Relaxed structures: P63/mmc Zr(0001) on P21/c GeS2(001)

12 cells of Zr(0001) on 1 of GeS2(001), with [11-20] along [100]; the film is strained by +3.8% and −4.2% in the plane and −0.3% along its normal. The learned potential PET-MAD placed the film on the substrate, for up to three pairs of terminations. DFT then relaxed up to 6 Å on each side of the interface, with the rest of the substrate held and the rest of the film rigid, and the same atoms of each slab alone.

The interface (Ge32S64Zr60), relaxed in r2SCAN+rVV10:
156
Lattice="6.7167 0 0 0 16.1174 0 0 0 46.08" pbc="T T F"
S 4.19 5.237 6.713
S 0.811 5.28 6.721
S 2.165 1.76 6.868
S 5.541 8.606 6.995
S 4.841 12.149 7.147
S 1.497 14.319 7.072
S 4.791 15.656 7.987
Ge 2.595 16.022 8.021
Ge 5.853 4.895 8.137
Ge 2.499 5.55 8.12
Ge 5.955 10.474 8.126
S 1.433 10.85 8.058
Ge 1.343 2.411 8.844
Ge 1.462 12.935 8.804
Ge 4.803 13.602 8.822
S 5.87 2.808 8.899
S 2.524 7.586 9.018
Ge 4.719 7.967 8.976
S 2.47 4.095 9.784
S 5.807 6.244 9.9
S 1.758 0.553 9.993
S 5.147 9.828 10.112
S 3.112 13.293 10.23
S 6.496 13.305 10.213
S 0.726 2.716 12.526
S 4.127 2.712 12.506
S 2.064 6.241 12.6
S 1.42 9.818 12.799
S 5.468 15.525 12.782
S 4.747 11.985 12.958
Ge 2.501 8.097 13.742
S 4.699 8.467 13.689
S 1.357 13.26 13.842
Ge 2.426 2.441 13.911
Ge 5.768 3.103 13.943
Ge 5.881 13.653 13.92
Ge 1.264 5.595 14.586
Ge 4.718 10.5 14.595
Ge 1.376 11.161 14.563
S 5.787 5.201 14.665
Ge 4.643 0.039 14.765
S 2.446 0.409 14.818
S 2.397 3.926 15.549
S 5.724 1.759 15.707
S 1.676 7.466 15.724
S 5.081 14.3 15.906
S 3.017 10.771 16
S 6.418 10.775 15.98
S 4.042 5.347 18.236
S 1.978 1.818 18.33
S 0.641 5.343 18.255
S 5.383 8.651 18.512
S 1.335 14.358 18.528
S 4.662 12.191 18.687
S 4.613 15.709 19.418
Ge 2.416 16.079 19.471
Ge 2.341 5.618 19.641
Ge 5.795 10.523 19.649
S 1.271 10.916 19.571
Ge 5.683 4.956 19.673
Ge 1.178 2.464 20.316
Ge 1.291 13.015 20.293
Ge 4.633 13.676 20.325
S 5.702 2.857 20.394
S 2.36 7.65 20.547
Ge 4.558 8.02 20.494
S 2.312 4.132 21.278
S 5.638 6.3 21.437
S 1.59 0.592 21.453
S 4.995 9.876 21.636
S 2.931 13.405 21.73
S 6.332 13.402 21.71
S 5.198 3.909 24.158
S 0.636 8.958 24.272
S 4.936 11.989 24.276
S 4.764 15.576 24.395
S 2.176 2.362 24.524
S 1.975 5.554 24.461
S 4.181 8.378 24.76
Ge 1.188 11.098 25.024
Ge 2.127 7.661 25.244
Ge 6.278 5.688 25.286
Ge 3.618 10.495 25.316
Ge 2.8 0.268 25.54
Ge 6.534 2.17 25.502
Ge 4.621 13.754 25.63
Ge 3.347 3.965 25.733
S 6.578 4.085 27.148
S 2.873 13.71 27.267
S 4.36 1.376 27.41
S 1.081 10.739 27.425
S 6.119 13.723 27.357
S 1.315 7.317 27.482
S 4.415 10.623 27.481
S 1.069 0.902 27.65
S 4.42 6.513 27.59
Zr 4.325 3.798 28.523
Zr 2.761 11.778 29.109
Zr 6.138 11.772 29.077
Zr 1.11 14.66 29.088
Zr 6.287 6.195 29.202
Zr 4.458 8.837 29.205
Zr 4.448 14.471 29.176
Zr 1.206 3.555 29.251
Zr 1.045 9.046 29.285
Zr 2.829 1.027 29.442
Zr 6.008 0.991 29.362
Zr 2.706 6.257 29.398
Zr 6.024 3.041 31.601
Zr 4.517 11.061 31.635
Zr 2.908 3.072 31.686
Zr 1.103 11.065 31.735
Zr 2.731 13.786 31.701
Zr 6.21 13.759 31.686
Zr 1.072 0.379 31.806
Zr 1.054 5.649 31.829
Zr 4.576 5.666 31.752
Zr 6.108 8.323 31.764
Zr 2.827 8.403 31.78
Zr 4.492 0.222 31.896
Zr 2.79 0.999 34.314
Zr 6.149 0.999 34.314
Zr 1.111 3.685 34.314
Zr 4.47 3.685 34.314
Zr 2.79 6.371 34.314
Zr 6.149 6.371 34.314
Zr 1.111 9.057 34.314
Zr 4.47 9.057 34.314
Zr 2.79 11.744 34.314
Zr 6.149 11.744 34.314
Zr 1.111 14.43 34.314
Zr 4.47 14.43 34.314
Zr 1.109 0.206 36.921
Zr 4.468 0.206 36.921
Zr 2.788 2.893 36.921
Zr 6.147 2.893 36.921
Zr 1.109 5.579 36.921
Zr 4.468 5.579 36.921
Zr 2.788 8.265 36.921
Zr 6.147 8.265 36.921
Zr 1.109 10.951 36.921
Zr 4.468 10.951 36.921
Zr 2.788 13.637 36.921
Zr 6.147 13.637 36.921
Zr 2.778 0.945 39.34
Zr 6.137 0.945 39.34
Zr 1.099 3.631 39.34
Zr 4.457 3.631 39.34
Zr 2.778 6.317 39.34
Zr 6.137 6.317 39.34
Zr 1.099 9.003 39.34
Zr 4.457 9.003 39.34
Zr 2.778 11.69 39.34
Zr 6.137 11.69 39.34
Zr 1.099 14.376 39.34
Zr 4.457 14.376 39.34

The strained slab of P63/mmc Zr(0001) alone (Zr60), relaxed in r2SCAN+rVV10:
60
Lattice="6.7167 0 0 0 16.1174 0 0 0 24" pbc="T T F"
Zr 2.825 1.198 6.975
Zr 6.187 1.2 6.976
Zr 1.146 3.876 6.982
Zr 4.508 3.882 6.981
Zr 2.83 6.569 6.981
Zr 6.183 6.565 6.981
Zr 1.145 9.248 6.98
Zr 4.503 9.254 6.981
Zr 2.83 11.941 6.979
Zr 6.183 11.943 6.979
Zr 1.148 14.626 6.984
Zr 4.506 14.618 6.983
Zr 1.148 0.444 9.383
Zr 4.506 0.44 9.382
Zr 2.827 3.127 9.386
Zr 6.184 3.128 9.388
Zr 1.149 5.813 9.384
Zr 4.505 5.814 9.387
Zr 2.825 8.501 9.387
Zr 6.183 8.499 9.386
Zr 1.148 11.185 9.383
Zr 4.506 11.188 9.385
Zr 2.825 13.871 9.388
Zr 6.186 13.872 9.389
Zr 2.831 1.16 12.001
Zr 6.189 1.16 12.001
Zr 1.151 3.846 12.001
Zr 4.51 3.846 12.001
Zr 2.831 6.533 12.001
Zr 6.189 6.533 12.001
Zr 1.151 9.219 12.001
Zr 4.51 9.219 12.001
Zr 2.831 11.905 12.001
Zr 6.189 11.905 12.001
Zr 1.151 14.591 12.001
Zr 4.51 14.591 12.001
Zr 1.149 0.368 14.608
Zr 4.508 0.368 14.608
Zr 2.829 3.054 14.608
Zr 6.187 3.054 14.608
Zr 1.149 5.74 14.608
Zr 4.508 5.74 14.608
Zr 2.829 8.427 14.608
Zr 6.187 8.427 14.608
Zr 1.149 11.113 14.608
Zr 4.508 11.113 14.608
Zr 2.829 13.799 14.608
Zr 6.187 13.799 14.608
Zr 2.818 1.106 17.027
Zr 6.177 1.106 17.027
Zr 1.139 3.792 17.027
Zr 4.497 3.792 17.027
Zr 2.818 6.479 17.027
Zr 6.177 6.479 17.027
Zr 1.139 9.165 17.027
Zr 4.497 9.165 17.027
Zr 2.818 11.851 17.027
Zr 6.177 11.851 17.027
Zr 1.139 14.537 17.027
Zr 4.497 14.537 17.027
